Relaxed structures: Fm-3m AgCl(100) on P63/mmc CuScO2(11-20)

4 cells of AgCl(100) on 1 of CuScO2(11-20), with [001] along [1-100]; the film is strained by +3.4% and +1.1% in the plane and −1.9% along its normal. The learned potential PET-MAD placed the film on the substrate, for up to three pairs of terminations. DFT then relaxed up to 6 Å on each side of the interface, with the rest of the substrate held and the rest of the film rigid, and the same atoms of each slab alone.

The interface (32 Ag, 32 Cl, 24 Cu, 48 O and 24 Sc atoms), relaxed in r2SCAN+rVV10:
160
Lattice="5.5636 0 0 0 11.3781 0 0 0 51.84" pbc="T T F"
O 1.075 1.029 6.677
O 1.072 4.646 6.687
O 4.488 6.72 6.681
O 4.487 10.335 6.687
Cu 1.067 2.837 6.817
Sc 2.779 5.684 6.797
Cu 4.499 8.527 6.82
Sc 2.78 11.372 6.796
Sc 5.561 5.685 8.11
Sc 5.562 11.375 8.109
O 3.709 1.027 8.226
O 3.707 4.657 8.231
O 1.852 6.717 8.227
O 1.853 10.347 8.231
Cu 3.661 2.841 8.279
Cu 1.897 8.531 8.28
O 0.929 1.013 9.815
Cu 0.94 2.843 9.796
O 0.928 4.675 9.818
O 4.634 6.702 9.816
Cu 4.628 8.533 9.796
O 4.635 10.365 9.816
Sc 2.781 0.001 9.867
Sc 2.781 5.688 9.866
Sc 0 0 11.411
O 3.709 1.02 11.411
Cu 3.709 2.845 11.411
O 3.709 4.669 11.411
Sc 0 5.689 11.411
O 1.855 6.709 11.411
Cu 1.855 8.534 11.411
O 1.855 10.358 11.411
Sc 2.782 0 13.017
O 0.927 1.02 13.017
Cu 0.927 2.845 13.017
O 0.927 4.669 13.017
Sc 2.782 5.689 13.017
O 4.636 6.709 13.017
Cu 4.636 8.534 13.017
O 4.636 10.358 13.017
Sc 0 0 14.623
O 3.709 1.02 14.623
Cu 3.709 2.845 14.623
O 3.709 4.669 14.623
Sc 0 5.689 14.623
O 1.855 6.709 14.623
Cu 1.855 8.534 14.623
O 1.855 10.358 14.623
Sc 2.782 0 16.229
O 0.927 1.02 16.229
Cu 0.927 2.845 16.229
O 0.927 4.669 16.229
Sc 2.782 5.689 16.229
O 4.636 6.709 16.229
Cu 4.636 8.534 16.229
O 4.636 10.358 16.229
Sc 0 0 17.835
O 3.709 1.02 17.835
Cu 3.709 2.845 17.835
O 3.709 4.669 17.835
Sc 0 5.689 17.835
O 1.855 6.709 17.835
Cu 1.855 8.534 17.835
O 1.855 10.358 17.835
O 0.964 1.018 19.43
Cu 0.92 2.839 19.442
O 0.889 4.66 19.438
Sc 2.748 5.679 19.441
O 4.601 6.707 19.43
Cu 4.644 8.528 19.442
O 4.675 10.349 19.438
Sc 2.817 11.369 19.441
O 3.789 1.012 21.023
Cu 3.724 2.837 21.043
O 3.638 4.662 21.034
Sc 5.487 5.675 21.011
O 1.777 6.7 21.023
Cu 1.843 8.526 21.044
O 1.928 10.35 21.034
Sc 0.079 11.363 21.011
O 1.044 1.019 22.627
Cu 0.893 2.83 22.556
O 0.809 4.645 22.643
O 4.522 6.708 22.628
Cu 4.672 8.52 22.558
O 4.758 10.334 22.643
Sc 2.913 0.008 22.682
Sc 2.654 5.696 22.683
Cu 3.837 2.797 24.015
Cu 1.732 8.488 24.009
O 4.005 1.017 24.136
O 3.672 4.581 24.059
Sc 5.404 5.661 24.143
O 1.56 6.708 24.13
O 1.896 10.271 24.059
Sc 0.164 11.351 24.142
Cl 1.544 1.369 26.133
Cl 4.009 7.05 26.142
Ag 3.144 4.293 26.29
Ag 2.438 9.995 26.284
Cl 0.529 4.473 26.364
Cl 5.051 10.145 26.361
Ag 4.262 1.67 26.467
Ag 1.289 7.384 26.46
Ag 2.389 1.918 28.707
Ag 3.173 7.605 28.705
Cl 5.206 1.824 28.936
Ag 0.11 4.691 28.929
Cl 2.926 4.678 28.917
Cl 0.361 7.515 28.937
Cl 2.643 10.374 28.912
Ag 5.458 10.378 28.929
Ag 0.002 1.837 31.572
Cl 2.784 1.837 31.572
Cl 0.002 4.681 31.572
Ag 2.784 4.681 31.572
Ag 0.002 7.526 31.572
Cl 2.784 7.526 31.572
Cl 0.002 10.37 31.572
Ag 2.784 10.37 31.572
Cl 0.002 1.837 34.269
Ag 2.784 1.837 34.269
Ag 0.002 4.681 34.269
Cl 2.784 4.681 34.269
Cl 0.002 7.526 34.269
Ag 2.784 7.526 34.269
Ag 0.002 10.37 34.269
Cl 2.784 10.37 34.269
Ag 0.002 1.837 36.967
Cl 2.784 1.837 36.967
Cl 0.002 4.681 36.967
Ag 2.784 4.681 36.967
Ag 0.002 7.526 36.967
Cl 2.784 7.526 36.967
Cl 0.002 10.37 36.967
Ag 2.784 10.37 36.967
Cl 0.002 1.837 39.665
Ag 2.784 1.837 39.665
Ag 0.002 4.681 39.665
Cl 2.784 4.681 39.665
Cl 0.002 7.526 39.665
Ag 2.784 7.526 39.665
Ag 0.002 10.37 39.665
Cl 2.784 10.37 39.665
Cl 2.8 1.849 42.328
Cl 0.018 4.694 42.328
Cl 2.8 7.538 42.328
Cl 0.018 10.383 42.328
Ag 0.018 1.848 42.448
Ag 2.8 4.692 42.448
Ag 0.018 7.537 42.448
Ag 2.8 10.381 42.448
Ag 2.793 1.845 44.988
Ag 0.011 4.69 44.988
Ag 2.793 7.534 44.988
Ag 0.011 10.379 44.988
Cl 0.009 1.851 45.18
Cl 2.791 4.695 45.18
Cl 0.009 7.54 45.18
Cl 2.791 10.384 45.18

The strained slab of Fm-3m AgCl(100) alone (32 Ag and 32 Cl atoms), relaxed in r2SCAN+rVV10:
64
Lattice="5.5636 0 0 0 11.3781 0 0 0 33.6" pbc="T T F"
Cl 3.241 2.494 7.276
Cl 0.455 5.335 7.283
Cl 3.235 8.174 7.286
Cl 0.459 11.019 7.279
Ag 0.568 2.677 7.63
Ag 3.34 5.522 7.631
Ag 0.552 8.358 7.616
Ag 3.352 11.223 7.641
Ag 2.791 1.956 9.935
Ag 0.01 4.805 9.938
Ag 2.797 7.644 9.942
Ag 0.003 10.488 9.932
Cl 0.016 1.954 10.107
Cl 2.799 4.794 10.11
Cl 0.022 7.648 10.108
Cl 2.793 10.489 10.11
Ag 0.013 1.955 12.746
Cl 2.795 1.955 12.746
Cl 0.013 4.8 12.746
Ag 2.795 4.8 12.746
Ag 0.013 7.644 12.746
Cl 2.795 7.644 12.746
Cl 0.013 10.489 12.746
Ag 2.795 10.489 12.746
Cl 0.013 1.955 15.444
Ag 2.795 1.955 15.444
Ag 0.013 4.8 15.444
Cl 2.795 4.8 15.444
Cl 0.013 7.644 15.444
Ag 2.795 7.644 15.444
Ag 0.013 10.489 15.444
Cl 2.795 10.489 15.444
Ag 0.013 1.955 18.142
Cl 2.795 1.955 18.142
Cl 0.013 4.8 18.142
Ag 2.795 4.8 18.142
Ag 0.013 7.644 18.142
Cl 2.795 7.644 18.142
Cl 0.013 10.489 18.142
Ag 2.795 10.489 18.142
Cl 0.013 1.955 20.839
Ag 2.795 1.955 20.839
Ag 0.013 4.8 20.839
Cl 2.795 4.8 20.839
Cl 0.013 7.644 20.839
Ag 2.795 7.644 20.839
Ag 0.013 10.489 20.839
Cl 2.795 10.489 20.839
Cl 2.812 1.967 23.502
Cl 0.03 4.812 23.502
Cl 2.812 7.656 23.502
Cl 0.03 10.501 23.502
Ag 0.03 1.966 23.622
Ag 2.812 4.81 23.622
Ag 0.03 7.655 23.622
Ag 2.812 10.499 23.622
Ag 2.804 1.964 26.162
Ag 0.022 4.808 26.162
Ag 2.804 7.653 26.162
Ag 0.022 10.497 26.162
Cl 0.021 1.969 26.355
Cl 2.802 4.813 26.355
Cl 0.021 7.658 26.355
Cl 2.802 10.502 26.355
